Relaxed surfaces of Ti3Nb2Sb5Fe3Ru2 (Imm2)

Miller indices refer to the conventional cell with roughly a = 4.2 Å, b = 21.1 Å, c = 6.0 Å. A slab's termination, or an adsorbate's site, needn't be the most stable one. Unless it was free, the lattice is the bulk crystal's, which may come from another functional.

A (010) slab (3 Fe, 2 Nb, 2 Ru, 5 Sb and 3 Ti atoms, net moment 2.7 μB), relaxed in PBEsol with the first 3 atoms held:
15
Lattice="4.2395 0 0 0 5.9812 0 0 0 23.3133" pbc="T T F"
Sb 2.12 0.015 11.469
Nb 2.12 2.95 11.53
Ru 0 4.436 11.583
Fe 0 4.489 7.447
Sb 2.12 5.947 7.354
Ti 2.12 2.918 7.592
Fe 2.12 1.546 9.401
Sb 0 2.896 9.44
Ti 0 5.917 9.364
Ru 2.12 1.444 13.748
Sb 0 2.943 13.738
Nb 0 5.861 13.777
Ti 2.12 3.048 15.692
Fe 0 4.502 15.727
Sb 2.12 5.937 15.998

A (010) slab (3 Fe, 2 Nb, 2 Ru, 5 Sb and 3 Ti atoms), relaxed in PBEsol:
15
Lattice="4.2395 0 0 0 5.9812 0 0 0 23.1664" pbc="T T F"
Sb 2.12 0.114 7.352
Ru 0 4.423 7.498
Nb 2.12 2.948 7.636
Fe 2.12 1.559 9.466
Ti 0 5.908 9.534
Sb 0 2.918 9.668
Sb 2.12 0.019 11.583
Ti 2.12 3.065 11.583
Fe 0 4.541 11.583
Sb 0 2.918 13.498
Ti 0 5.908 13.633
Fe 2.12 1.559 13.7
Nb 2.12 2.948 15.53
Ru 0 4.423 15.669
Sb 2.12 0.114 15.815

A (051) slab (9 Fe, 6 Nb, 6 Ru, 15 Sb and 9 Ti atoms, net moment 1 μB), relaxed in PBEsol with the first 15 atoms held:
45
Lattice="4.2395 0 0 2.1197 18.2749 0 0 0 23.5648" pbc="T T F"
Ti 4.239 0.018 10.829
Nb 4.239 14.56 10.833
Ti 2.12 3.626 10.93
Nb 2.12 10.834 10.934
Ti 4.239 7.201 11.009
Ru 4.239 12.08 11.746
Ru 2.12 15.746 11.73
Fe 2.12 1.203 11.77
Fe 4.239 4.867 11.802
Fe 2.12 8.488 11.805
Sb 4.239 2.428 12.5
Sb 4.239 17.088 12.534
Sb 2.12 6.051 12.634
Sb 4.239 9.591 12.71
Sb 2.12 13.291 12.736
Nb 4.239 9.577 7.534
Nb 2.12 5.778 7.552
Ti 4.239 2.369 7.701
Ti 2.12 13.47 7.66
Ti 4.239 17.116 7.688
Ru 4.239 7.144 8.221
Ru 2.12 10.79 8.248
Fe 4.239 0.031 8.408
Fe 2.12 3.645 8.39
Fe 4.239 14.608 8.366
Sb 4.239 12.164 9.081
Sb 2.12 15.866 9.078
Sb 2.12 1.216 9.223
Sb 4.239 4.72 9.311
Sb 2.12 8.336 9.29
Ti 4.239 4.899 14.245
Nb 2.12 1.209 14.252
Ti 2.12 8.488 14.318
Ti 4.239 12.067 14.398
Nb 2.12 15.721 14.357
Ru 4.239 2.413 15.178
Fe 2.12 6.112 15.182
Fe 4.239 9.701 15.226
Fe 2.12 13.333 15.228
Ru 4.239 16.977 15.199
Sb 4.239 7.278 15.845
Sb 2.12 3.761 15.896
Sb 2.12 10.891 15.884
Sb 4.239 14.435 15.961
Sb 2.12 18.236 16.009

A (101) slab (9 Fe, 6 Nb, 6 Ru, 15 Sb and 9 Ti atoms, net moment 0.9 μB), relaxed in PBEsol with the first 15 atoms held:
45
Lattice="7.3313 0 0 -3.6656 10.5063 0 0 0 23.4716" pbc="T T F"
Sb 3.624 1.973 10.849
Sb -0.042 8.533 10.849
Sb 7.33 0 10.878
Sb 0.001 4.079 10.879
Sb 3.666 6.427 10.879
Ru 4.833 4.193 11.706
Ru 1.167 6.313 11.706
Fe 4.924 0 11.771
Fe 1.237 2.08 11.756
Fe -2.428 8.427 11.756
Ti 2.461 0 12.623
Ti 6.11 1.991 12.611
Nb 2.395 4.14 12.576
Nb -1.271 6.366 12.576
Ti 2.445 8.515 12.611
Sb 2.452 4.079 7.493
Sb -1.213 6.428 7.493
Sb 6.079 1.983 7.563
Sb 2.413 8.523 7.563
Sb 2.47 0 7.653
Ru -0.04 4.202 8.23
Ru 3.626 6.304 8.23
Fe 0.051 0 8.317
Fe 3.69 2.084 8.313
Fe 0.025 8.422 8.313
Nb 4.848 4.16 9.128
Nb 1.183 6.346 9.128
Ti 4.924 0 9.218
Ti 1.226 2.047 9.198
Ti -2.44 8.459 9.198
Sb 4.879 0 14.284
Sb 1.178 2.002 14.279
Sb 4.854 4.116 14.349
Sb 1.189 6.39 14.349
Sb -2.487 8.505 14.279
Fe 2.478 0 15.156
Fe 6.122 2.087 15.175
Fe 2.456 8.419 15.175
Ru 2.353 4.196 15.26
Ru -1.313 6.31 15.26
Ti 7.246 0 15.866
Ti 3.643 1.954 15.868
Ti -0.023 8.553 15.868
Nb -0.075 4.045 15.966
Nb 3.59 6.461 15.966

A (150) slab (12 Fe, 8 Nb, 8 Ru, 20 Sb and 12 Ti atoms, net moment 3.3 μB), relaxed in PBEsol with the first 25 atoms held:
60
Lattice="5.9812 0 0 -2.9906 14.9236 0 0 0 26.7492" pbc="T T F"
Nb 2.95 0.035 11.838
Sb -0.037 11.927 11.791
Ti 3.011 11.94 11.804
Sb -2.975 14.915 11.795
Nb -0.041 3.107 11.926
Ti 0.04 9.033 11.882
Sb 3.004 9.033 11.882
Sb 3.006 3.15 11.97
Sb -0.037 6.138 11.973
Ti 3.011 6.126 11.961
Ru 1.445 1.564 13.381
Fe 4.522 4.558 13.39
Fe 1.557 7.527 13.375
Fe -1.46 10.497 13.359
Ru 1.445 13.49 13.368
Sb -0.037 8.916 14.776
Ti 3.011 8.929 14.789
Nb -0.041 11.948 14.823
Sb 3.006 11.904 14.779
Nb 5.94 0.096 14.911
Ti 3.011 3.115 14.945
Ti 0.04 6.022 14.867
Sb 3.004 6.022 14.867
Sb 3.006 0.139 14.955
Sb -0.037 3.127 14.958
Fe 1.617 1.699 7.43
Ru 4.398 4.683 7.533
Fe 1.611 13.449 7.657
Sb 2.959 0.062 8.776
Sb 0 3.028 8.758
Nb 2.964 3.131 8.886
Sb 2.826 6.239 8.899
Sb 3.186 11.938 8.898
Ti -2.974 14.881 8.909
Nb -0.186 6.11 8.975
Sb -0.022 9.089 8.956
Ti 0.258 12.137 8.977
Ti 2.99 9.065 9.09
Fe 4.458 7.567 10.342
Fe 1.587 10.48 10.306
Fe -1.417 13.497 10.328
Ru 4.456 1.596 10.358
Ru 1.404 4.601 10.367
Fe 4.573 1.594 16.448
Fe 1.541 4.542 16.447
Fe 4.451 7.49 16.393
Ru 1.396 10.454 16.385
Ru -1.492 13.461 16.402
Ti 3.168 5.798 17.632
Ti -0.159 3.186 17.717
Sb 0.057 6.061 17.813
Sb 2.779 8.737 17.834
Nb -0.24 8.986 17.76
Nb 2.951 11.966 17.825
Ti 0.306 14.871 17.822
Sb 2.934 2.947 17.866
Sb 0.185 0.249 17.958
Sb -0.006 11.994 18.046
Fe 1.624 13.573 19.128
Ru -1.693 10.367 19.198

A (031) slab (9 Fe, 6 Nb, 6 Ru, 15 Sb and 9 Ti atoms, net moment 3.4 μB), relaxed in PBEsol with the first 15 atoms held:
45
Lattice="4.2395 0 0 2.1197 13.8157 0 0 0 28.0317" pbc="T T F"
Ti 4.239 3.91 11.938
Fe 4.239 1.355 12.149
Sb 2.12 12.666 12.294
Ti 2.12 7.353 12.905
Fe 2.12 4.895 13.092
Sb 2.12 2.36 13.161
Nb 4.239 10.89 13.737
Fe 4.239 8.402 13.996
Sb 4.239 5.835 14.192
Nb 4.239 0.709 14.566
Ru 2.12 11.895 14.832
Sb 2.12 9.244 15.147
Ti 2.12 4.325 15.49
Ru 2.12 1.634 15.73
Sb 4.239 12.822 16.093
Fe 2.12 11.33 7.646
Ti 4.239 0.236 7.677
Sb 2.12 8.751 7.69
Ti 2.12 3.507 8.509
Fe 2.12 1.075 8.616
Sb 4.239 12.329 8.575
Nb 4.239 6.93 9.184
Fe 4.239 4.536 9.475
Sb 4.239 2.03 9.745
Nb 2.12 10.659 9.968
Ru 2.12 7.979 10.178
Sb 2.12 5.385 10.627
Ti 2.12 0.441 10.988
Ru 4.239 11.543 11.143
Sb 4.239 8.919 11.527
Ti 4.239 7.777 16.455
Fe 4.239 5.242 16.72
Sb 4.239 2.739 16.845
Ti 2.12 11.299 17.443
Sb 2.12 6.214 17.585
Fe 2.12 8.732 17.676
Nb 2.12 1.047 18.284
Fe 4.239 12.333 18.556
Sb 4.239 9.771 18.696
Nb 4.239 4.794 19.062
Ru 4.239 2.108 19.419
Sb 2.12 13.259 19.514
Ti 2.12 8.102 19.66
Ru 2.12 5.729 20.205
Sb 2.12 3.105 20.521

A (152) slab (15 Fe, 10 Nb, 10 Ru, 25 Sb and 15 Ti atoms, net moment 9.7 μB), relaxed in PBEsol with the first 15 atoms held:
75
Lattice="10.3763 0 0 3.4726 12.1534 0 0 0 23.3937" pbc="T T F"
Sb 8.623 1.107 11.615
Nb 10.353 3.596 11.646
Ti 3.468 1.099 11.665
Fe 6.071 1.169 11.72
Sb 5.197 3.52 11.655
Ru 2.565 3.646 11.666
Nb 6.897 6.134 11.708
Ru 9.485 6.092 11.675
Fe 6.079 8.498 11.742
Sb 8.631 8.621 11.744
Sb 5.204 10.92 11.715
Ti 10.408 10.909 11.734
Fe 13.014 10.9 11.75
Sb 12.117 6.164 11.779
Ti 3.476 8.581 11.776
Sb 5.172 3.562 7.331
Sb 1.724 6.022 7.272
Sb 8.644 8.633 7.422
Sb 8.671 1.155 7.512
Nb 6.86 6.082 7.533
Ru 9.405 6.055 7.49
Ru 6.003 8.466 7.519
Sb 5.162 11.01 7.493
Fe 6.1 1.173 7.624
Fe 2.584 3.614 7.557
Nb 3.383 8.573 7.556
Fe 13.011 10.87 7.621
Ti 10.375 3.515 7.719
Ti 3.51 1.096 7.78
Ti 10.368 10.932 7.796
Nb 3.368 4.777 9.482
Ru 6.019 4.891 9.516
Ru 2.551 7.3 9.493
Nb 10.282 7.299 9.53
Sb 1.698 2.275 9.596
Ti 6.879 2.277 9.571
Fe 9.561 2.422 9.58
Sb 8.607 4.735 9.599
Ti 6.917 9.696 9.631
Fe 9.537 9.701 9.569
Ti 3.465 12.043 9.635
Fe 6.131 12.115 9.581
Sb 5.146 7.359 9.715
Sb 12.072 9.756 9.727
Sb 8.662 12.07 9.715
Sb 1.714 2.267 13.721
Sb 12.077 9.662 13.731
Sb 8.598 12.021 13.668
Nb 6.849 2.272 13.798
Ru 9.484 2.395 13.839
Sb 8.621 4.869 13.825
Sb 5.128 7.329 13.757
Ti 6.881 9.641 13.827
Ti 13.791 11.986 13.814
Nb 3.381 4.836 13.867
Ru 5.996 4.834 13.861
Fe 2.616 7.299 13.896
Ti 10.373 7.283 13.88
Fe 9.566 9.721 13.858
Fe 6.105 12.114 13.864
Ti 10.354 10.854 15.635
Ti 6.898 6.205 15.745
Ti 3.381 8.48 15.675
Nb 3.389 1.027 15.754
Nb 10.335 3.609 15.832
Fe 6.098 8.458 15.832
Fe 13.001 10.912 15.815
Ru 5.993 1.105 15.854
Ru 2.501 3.531 15.876
Fe 9.53 6.035 15.865
Sb 8.652 8.492 15.917
Sb 5.178 10.877 15.943
Sb 12.067 6.133 16.006
Sb 8.686 1.156 16.103
Sb 5.145 3.612 16.062

A (100) slab (15 Fe, 10 Nb, 10 Ru, 25 Sb and 15 Ti atoms, net moment 9.3 μB), relaxed in PBEsol:
75
Lattice="5.9812 0 0 0 21.0125 0 0 0 23.259" pbc="T T F"
Sb 2.91 4.087 7.217
Sb 2.91 16.925 7.217
Sb 3.06 0 7.435
Ru 4.481 6.282 7.423
Sb 2.981 8.508 7.377
Sb 2.981 12.505 7.377
Ru 4.481 14.73 7.423
Fe 4.51 2.12 7.515
Nb 5.909 4.101 7.484
Fe 4.533 10.506 7.543
Nb 5.909 16.911 7.484
Fe 4.51 18.893 7.515
Ti 0.109 0 7.638
Ti 0.057 8.535 7.644
Ti 0.057 12.477 7.644
Nb 3 6.337 9.439
Nb 3 14.676 9.439
Fe 1.484 0 9.462
Ti 3.064 2.056 9.518
Ru 1.43 4.197 9.453
Sb 0.025 6.388 9.542
Fe 1.487 8.41 9.452
Ti 3.097 10.506 9.53
Fe 1.487 12.602 9.452
Sb 0.025 14.624 9.542
Ru 1.43 16.816 9.453
Ti 3.064 18.956 9.518
Sb 5.973 2.007 9.603
Sb 0.065 10.506 9.646
Sb 5.973 19.005 9.603
Sb 2.973 0 11.629
Ti 5.953 0 11.629
Fe 4.481 2.09 11.629
Sb 2.967 4.111 11.629
Nb 5.919 4.151 11.629
Ru 4.431 6.305 11.629
Sb 2.917 8.492 11.629
Ti 5.951 8.458 11.629
Fe 4.483 10.506 11.629
Sb 2.917 12.52 11.629
Ti 5.951 12.554 11.629
Ru 4.431 14.707 11.629
Sb 2.967 16.901 11.629
Nb 5.919 16.861 11.629
Fe 4.481 18.923 11.629
Sb 0.065 10.506 13.613
Sb 5.973 2.007 13.656
Ti 3.064 2.056 13.74
Sb 0.025 6.388 13.717
Ti 3.097 10.506 13.729
Sb 0.025 14.624 13.717
Ti 3.064 18.956 13.74
Sb 5.973 19.005 13.656
Fe 1.484 0 13.797
Ru 1.43 4.197 13.806
Nb 3 6.337 13.82
Fe 1.487 8.41 13.807
Fe 1.487 12.602 13.807
Nb 3 14.676 13.82
Ru 1.43 16.816 13.806
Ti 0.109 0 15.621
Ti 0.057 8.535 15.614
Ti 0.057 12.477 15.614
Fe 4.51 2.12 15.744
Fe 4.533 10.506 15.716
Fe 4.51 18.893 15.744
Sb 3.06 0 15.824
Nb 5.909 4.101 15.775
Ru 4.481 6.282 15.836
Ru 4.481 14.73 15.836
Nb 5.909 16.911 15.775
Sb 2.981 8.508 15.882
Sb 2.981 12.505 15.882
Sb 2.91 4.087 16.042
Sb 2.91 16.925 16.042

A (001) slab (12 Fe, 8 Nb, 8 Ru, 20 Sb and 12 Ti atoms, net moment 1.5 μB), relaxed in PBEsol with the first 25 atoms held:
60
Lattice="4.2395 0 0 0 21.0125 0 0 0 26.6563" pbc="T T F"
Nb 2.12 6.366 11.799
Sb 0 8.533 11.803
Sb 0 12.479 11.803
Nb 2.12 14.647 11.799
Sb 0 0 11.853
Ti 2.12 1.991 11.86
Sb 0 4.079 11.855
Ti 2.12 10.506 11.88
Sb 0 16.933 11.855
Ti 2.12 19.022 11.86
Ru 0 6.313 13.285
Ru 0 14.699 13.285
Fe 0 2.08 13.371
Fe 0 10.506 13.397
Fe 0 18.933 13.371
Sb 2.12 1.973 14.793
Nb 0 4.14 14.79
Sb 2.12 6.427 14.846
Sb 2.12 10.506 14.844
Sb 2.12 14.585 14.846
Nb 0 16.872 14.79
Sb 2.12 19.04 14.793
Ti 0 0 14.871
Ti 0 8.515 14.851
Ti 0 12.497 14.851
Fe 0 2.168 7.535
Fe 0 18.845 7.535
Fe 0 10.506 7.648
Sb 2.12 6.401 8.748
Sb 2.12 14.612 8.748
Sb 2.12 1.973 8.832
Nb 0 4.144 8.816
Nb 0 16.868 8.816
Sb 2.12 19.039 8.832
Sb 2.12 10.506 8.948
Ti 0 0 8.978
Ti 0 8.502 8.969
Ti 0 12.51 8.969
Ru 2.12 4.201 10.252
Fe 2.12 8.391 10.33
Fe 2.12 12.621 10.33
Ru 2.12 16.812 10.252
Fe 2.12 0 10.388
Ru 2.12 4.146 16.349
Ru 2.12 16.867 16.349
Fe 2.12 0 16.413
Fe 2.12 8.481 16.414
Fe 2.12 12.531 16.414
Ti 2.12 10.506 17.649
Ti 2.12 1.995 17.673
Ti 2.12 19.017 17.673
Sb 0 0 17.815
Nb 2.12 6.38 17.799
Sb 0 8.519 17.78
Sb 0 12.494 17.78
Nb 2.12 14.633 17.799
Sb 0 4.083 17.934
Sb 0 16.93 17.934
Ru 0 6.344 19.192
Ru 0 14.669 19.192

A (121) slab (12 Fe, 8 Nb, 8 Ru, 20 Sb and 12 Ti atoms, net moment 3.3 μB), relaxed in PBEsol with the first 22 atoms held:
60
Lattice="7.3313 0 0 -1.2141 11.0609 0 0 0 28.1795" pbc="T T F"
Sb 6.116 9.436 11.95
Fe 0.023 7.186 12.133
Nb 1.181 4.972 12.268
Sb 3.624 0.258 12.539
Fe 3.71 9.157 12.798
Ti 4.896 7.003 12.974
Sb 0.001 2.249 13.226
Fe 1.237 0.076 13.434
Ti 1.247 8.891 13.607
Ru 4.833 2.099 14.047
Sb 3.666 4.48 13.961
Ti 4.896 10.785 14.219
Sb -0.042 6.49 14.59
Ru 1.167 4.113 14.71
Nb 2.395 1.777 14.857
Sb 3.665 8.355 15.235
Fe 4.903 6.105 15.419
Nb 6.06 3.891 15.553
Sb -0.042 10.238 15.824
Fe 1.259 8.075 16.083
Ti 2.445 5.921 16.259
Sb 4.88 1.168 16.512
Sb 1.227 6.578 7.35
Ru 2.302 4.219 7.586
Ru 6.113 6.216 8.197
Sb 4.818 8.513 8.179
Nb 0.035 4.016 8.399
Fe 2.446 8.135 8.866
Sb 1.262 10.35 8.925
Nb 3.562 5.967 9.01
Sb 6.095 1.339 9.24
Fe 6.144 10.18 9.473
Ti -0.004 7.904 9.744
Sb 2.505 3.263 9.99
Fe 3.709 1.092 10.13
Ti 3.729 9.96 10.365
Ru -0.01 3.2 10.723
Sb 6.076 5.531 10.73
Ti 1.213 0.816 10.976
Ru 3.608 5.171 11.414
Sb 2.421 7.544 11.357
Nb 4.868 2.838 11.576
Ti 6.018 7.726 16.838
Fe 4.971 10.081 16.834
Sb 1.202 3.361 17.227
Ru 2.365 1.001 17.417
Ti 2.562 9.722 17.492
Sb 4.802 5.304 17.785
Ru 6.038 3.001 18.079
Nb 7.249 0.738 18.246
Sb 1.202 7.155 18.478
Ti 0.004 9.54 18.592
Fe 2.457 5.001 18.671
Nb 3.566 2.823 18.833
Fe 6.04 7.028 19.13
Ti -0.148 4.865 19.335
Sb 4.756 9.289 19.319
Fe 2.298 9.06 19.747
Ti 3.657 6.698 19.843
Sb 2.577 0.395 20.032

A (071) slab (12 Fe, 8 Nb, 8 Ru, 20 Sb and 12 Ti atoms, net moment 3.4 μB), relaxed in PBEsol with the first 24 atoms held:
60
Lattice="4.2395 0 0 2.1197 23.4227 0 0 0 26.3963" pbc="T T F"
Nb 2.12 21.529 11.054
Fe 4.239 3.108 11.259
Sb 4.239 8.03 11.402
Nb 4.239 17.858 11.702
Sb 2.12 4.427 11.802
Ru 4.239 22.833 11.768
Ti 2.12 14.275 12.309
Ru 2.12 19.21 12.321
Sb 4.239 0.857 12.366
Ti 4.239 10.727 12.756
Fe 4.239 15.666 12.907
Sb 4.239 20.553 13.123
Ti 2.12 7.144 13.185
Fe 2.12 12.083 13.436
Sb 2.12 16.889 13.641
Nb 4.239 3.452 13.737
Fe 4.239 8.454 13.942
Sb 4.239 13.376 14.085
Nb 4.239 23.204 14.385
Ru 2.12 4.756 14.451
Sb 2.12 9.773 14.484
Ru 4.239 1.133 15.004
Sb 4.239 6.202 15.049
Ti 2.12 19.621 14.992
Ti 2.12 23.399 7.617
Ti 4.239 19.957 8.046
Fe 2.12 1.377 8.085
Nb 2.12 16.105 8.524
Fe 2.12 21.215 8.596
Sb 4.239 2.729 8.72
Nb 4.239 12.334 9.115
Ru 4.239 17.416 9.051
Sb 4.239 22.517 9.178
Ru 2.12 13.794 9.571
Sb 2.12 18.893 9.67
Ti 2.12 8.959 9.768
Ti 4.239 5.358 10.195
Fe 4.239 10.348 10.257
Sb 4.239 15.14 10.44
Ti 2.12 1.766 10.524
Fe 2.12 6.76 10.81
Sb 2.12 11.551 10.996
Ti 4.239 16.013 15.39
Fe 4.239 20.967 15.639
Sb 2.12 2.466 15.696
Ti 2.12 12.463 15.85
Fe 2.12 17.35 16.132
Sb 2.12 22.208 16.312
Nb 4.239 8.798 16.398
Fe 4.239 13.792 16.607
Sb 4.239 18.629 16.602
Nb 2.12 5.046 17.024
Ru 2.12 10.118 17.136
Sb 2.12 15.045 17.107
Ti 4.239 1.568 17.47
Sb 4.239 11.557 17.642
Ru 4.239 6.424 17.707
Fe 2.12 2.907 18.14
Sb 2.12 7.804 18.297
Sb 4.239 4.026 18.862

A (011) slab (6 Fe, 4 Nb, 4 Ru, 10 Sb and 6 Ti atoms, net moment 3.5 μB), relaxed in PBEsol with the first 12 atoms held:
30
Lattice="4.2395 0 0 2.1197 10.9236 0 0 0 25.9466" pbc="T T F"
Fe 2.12 2.064 10.861
Sb 4.239 6.384 11.137
Ti 2.12 4.377 11.714
Ru 4.239 8.924 11.901
Sb 4.239 2.46 12.252
Ti 2.12 0.547 12.804
Fe 4.239 4.876 13.143
Sb 2.12 9.461 13.371
Nb 4.239 7.246 13.943
Fe 4.239 0.875 14.281
Sb 2.12 5.162 14.54
Ti 4.239 3.286 15.154
Fe 4.239 3.25 7.513
Sb 2.12 7.717 7.553
Nb 4.239 5.509 8.233
Fe 2.12 10.109 8.505
Sb 2.12 3.492 8.803
Ti 4.239 1.69 9.511
Ru 2.12 6.037 9.561
Sb 4.239 10.648 9.838
Nb 2.12 8.577 10.416
Ru 2.12 7.692 15.442
Sb 2.12 1.382 15.506
Nb 2.12 10.35 16.214
Fe 2.12 3.677 16.611
Sb 4.239 8.101 17.026
Ti 2.12 6.032 17.298
Ru 4.239 10.72 17.605
Sb 4.239 4.114 18.012
Ti 2.12 2.186 18.195

A (110) slab (18 Fe, 12 Nb, 12 Ru, 30 Sb and 18 Ti atoms, net moment 5.4 μB), relaxed in PBEsol:
90
Lattice="5.9812 0 0 0 21.4359 0 0 0 27.2472" pbc="T T F"
Fe 4.636 11.226 7.653
Sb 2.884 13.035 7.736
Sb 0.061 2.279 7.795
Ti 5.781 12.916 8.034
Ti 3.173 2.387 8.097
Ru 1.6 4.427 8.259
Ru 4.366 15.243 8.259
Sb 0.003 6.652 8.491
Sb 2.858 17.469 8.497
Nb 2.991 6.625 8.73
Nb 5.828 17.401 8.78
Fe 1.567 8.544 9.09
Fe 4.48 19.284 9.204
Sb 3.025 21.37 9.525
Sb 0.131 10.603 9.61
Ti 3.121 10.738 9.572
Ti 5.976 21.388 9.609
Fe 4.524 1.999 9.835
Fe 1.518 12.729 9.843
Nb 0.062 4.05 10.223
Nb 2.972 14.78 10.226
Sb 0.006 14.707 10.291
Sb 3.079 4.003 10.375
Ru 4.462 6.18 10.65
Ru 1.389 16.893 10.656
Ti 0.071 8.247 11.174
Sb 3 8.333 11.194
Ti 3.056 18.979 11.159
Sb 5.968 19.048 11.249
Fe 1.508 21.029 11.492
Fe 4.516 10.297 11.554
Ti 2.991 1.537 11.985
Sb 5.937 1.541 11.978
Sb 2.926 12.255 11.965
Ti 5.969 12.269 11.978
Ru 1.452 3.68 12.366
Ru 4.411 14.412 12.356
Sb 0.009 5.838 12.805
Nb 2.942 5.828 12.804
Nb 5.892 16.525 12.812
Sb 2.95 16.571 12.8
Fe 1.51 7.829 13.201
Fe 4.475 18.541 13.22
Ti 2.983 9.877 13.608
Sb 5.971 9.878 13.634
Sb 2.981 20.599 13.614
Ti 5.974 20.6 13.64
Fe 4.501 1.212 14.047
Fe 1.484 11.936 14.027
Sb 2.999 3.203 14.442
Nb 5.933 3.213 14.444
Sb 5.941 13.906 14.448
Nb 2.902 13.952 14.436
Ru 4.443 5.361 14.882
Ru 1.421 16.065 14.891
Ti 0 7.504 15.262
Sb 2.946 7.5 15.269
Ti 2.978 18.208 15.269
Sb 5.917 18.222 15.282
Fe 1.526 20.18 15.693
Fe 4.499 9.448 15.756
Sb 2.977 11.428 15.998
Sb 0.01 0.708 16.054
Ti 3.061 0.794 16.073
Ti 0.065 11.498 16.088
Ru 1.472 2.861 16.597
Ru 4.379 13.584 16.591
Sb 0.089 5.038 16.872
Nb 3.053 4.991 17.024
Nb 5.963 15.697 17.022
Sb 2.996 15.77 16.956
Fe 1.533 7.042 17.412
Fe 4.509 17.748 17.404
Ti 2.985 9.089 17.639
Sb 3.122 19.874 17.638
Sb 0.034 9.107 17.723
Ti 0.131 19.739 17.675
Fe 1.489 11.193 18.043
Fe 4.558 0.497 18.157
Nb 0 2.416 18.518
Nb 2.837 13.076 18.467
Sb 2.994 2.389 18.757
Sb 5.849 13.008 18.751
Ru 4.591 4.614 18.988
Ru 1.375 15.234 18.989
Ti 0.182 6.654 19.15
Ti 2.79 17.561 19.213
Sb 3.052 6.762 19.452
Sb 5.875 17.442 19.512
Fe 1.645 19.251 19.595

A (130) slab (18 Fe, 12 Nb, 12 Ru, 30 Sb and 18 Ti atoms, net moment 6.5 μB), relaxed in PBEsol:
90
Lattice="5.9812 0 0 0 24.5619 0 0 0 25.6606" pbc="T T F"
Sb 2.918 24.533 7.441
Ru 1.457 4.705 7.826
Ti 5.941 24.301 7.755
Ru 4.305 17.046 7.857
Sb 3.081 9.269 8.158
Sb 0.044 21.503 8.244
Ti 0.199 9.431 8.433
Ti 3.162 21.827 8.386
Fe 4.595 1.555 8.529
Fe 1.645 14.051 8.538
Sb 5.841 6.566 8.735
Sb 2.75 18.938 8.774
Nb 2.824 6.426 8.889
Nb 5.702 18.729 8.963
Fe 4.61 11.001 9.181
Fe 1.497 23.331 9.227
Sb 3.082 3.402 9.415
Sb 0.001 15.727 9.385
Nb 0.045 3.542 9.529
Nb 2.96 15.843 9.556
Fe 1.436 8.239 9.883
Fe 4.377 20.512 9.959
Sb 3.102 12.834 10.204
Ti 3.119 0.565 10.285
Ti 0.183 12.881 10.304
Sb 0.057 0.568 10.371
Ru 4.418 5.373 10.587
Ru 1.366 17.663 10.631
Ti 3.062 10.049 10.988
Sb 0.056 10.071 11.12
Ti 5.951 22.329 11.07
Sb 2.96 22.35 11.142
Ru 1.508 2.503 11.35
Ru 4.492 14.778 11.359
Ti 5.968 7.236 11.719
Sb 2.95 7.268 11.773
Ti 2.944 19.506 11.762
Sb 5.909 19.558 11.842
Fe 1.544 11.902 12.037
Fe 4.516 24.118 12.124
Nb 2.978 4.333 12.465
Sb 0.029 4.39 12.497
Nb 5.957 16.604 12.52
Sb 3.013 16.675 12.499
Fe 4.476 9.002 12.787
Fe 1.486 21.255 12.874
Nb 2.966 13.653 13.14
Sb 3.02 1.306 13.164
Nb 5.968 1.362 13.195
Sb 0.022 13.582 13.162
Fe 1.526 6.139 13.536
Fe 4.535 18.355 13.624
Sb 2.918 10.699 13.819
Ti 5.935 10.751 13.899
Ti 2.978 23.021 13.942
Sb 5.94 22.989 13.887
Ru 4.498 3.192 14.31
Ru 1.502 15.479 14.301
Sb 5.95 7.907 14.518
Sb 3.046 20.186 14.541
Ti 2.96 7.928 14.59
Ti 0.071 20.208 14.673
Ru 4.357 12.594 15.029
Ru 1.427 0.322 15.073
Sb 3.047 5.127 15.289
Ti 0.128 5.13 15.375
Ti 3.173 17.376 15.357
Sb 0.111 17.423 15.456
Fe 1.386 9.745 15.702
Fe 4.427 22.018 15.778
Nb 3.036 2.153 16.131
Nb 5.951 14.414 16.104
Sb 0.091 2.293 16.246
Sb 2.992 14.53 16.275
Fe 4.487 6.926 16.434
Fe 1.62 19.256 16.48
Nb 2.711 11.528 16.697
Nb 5.814 23.831 16.771
Sb 5.74 11.319 16.886
Sb 2.85 23.691 16.925
Fe 1.604 4.14 17.132
Fe 4.636 16.206 17.122
Ti 3.19 20.826 17.228
Ti 0.172 8.43 17.274
Sb 3.034 8.754 17.416
Sb 0.09 20.988 17.503
Ru 4.448 0.99 17.835
Ru 1.315 13.211 17.804
Ti 2.95 5.956 17.905
Sb 5.908 5.724 18.219

A (141) slab (12 Fe, 8 Nb, 8 Ru, 20 Sb and 12 Ti atoms, net moment 4.2 μB), relaxed in PBEsol with the first 23 atoms held:
60
Lattice="7.3313 0 0 1.2375 12.5791 0 0 0 25.9891" pbc="T T F"
Sb 6.118 4.412 10.925
Fe 6.162 9.231 11.025
Nb 4.846 1.569 11.085
Sb 4.861 11.386 11.339
Ru 3.619 3.862 11.553
Ti 3.698 8.762 11.736
Sb 2.409 6.188 12.058
Fe 2.475 10.976 12.156
Nb 1.181 3.428 12.309
Sb 7.332 0.549 12.523
Fe 7.355 5.6 12.757
Ti 7.348 10.432 12.821
Sb 6.116 7.82 13.168
Ru 4.833 0.19 13.276
Ti 4.896 5.204 13.521
Sb 3.666 2.51 13.814
Fe 3.71 7.329 13.913
Nb 3.632 12.246 13.974
Sb 2.409 9.484 14.228
Ru 1.167 1.96 14.442
Ti 1.247 6.86 14.625
Sb 7.289 4.286 14.947
Fe 7.355 9.074 15.044
Ru 2.327 3.971 7.61
Sb 3.763 11.316 7.622
Sb 1.195 6.331 7.857
Ti 2.374 8.844 8.008
Nb 7.39 3.548 8.326
Fe 1.362 11.081 8.255
Sb 6.135 0.738 8.389
Ru 6.098 5.715 8.683
Ti 6.269 10.648 9.025
Fe 3.759 0.176 9.198
Sb 4.882 8.019 9.21
Nb 3.554 5.293 9.415
Sb 2.519 2.363 9.647
Fe 2.463 7.485 9.808
Ti 2.425 12.267 10.007
Ru 7.327 2.12 10.353
Sb 1.249 9.644 10.409
Ti 7.343 6.999 10.602
Nb 6.022 1.513 15.22
Sb 6.065 11.224 15.379
Fe 4.925 3.725 15.68
Ti 4.975 8.568 15.678
Sb 3.632 5.823 15.983
Ru 3.552 10.866 16.208
Ti 2.495 3.206 16.369
Sb 1.095 0.631 16.715
Fe 1.188 5.626 16.725
Ti 2.467 8.132 16.775
Nb 1.097 10.397 16.889
Ru 5.951 0.013 17.311
Ti 6.023 5.048 17.3
Sb 7.166 7.724 17.311
Fe 4.672 7.406 17.716
Nb 4.77 12.353 17.937
Sb 4.961 2.486 17.952
Fe 2.537 1.837 18.372
Sb 3.854 9.687 18.6
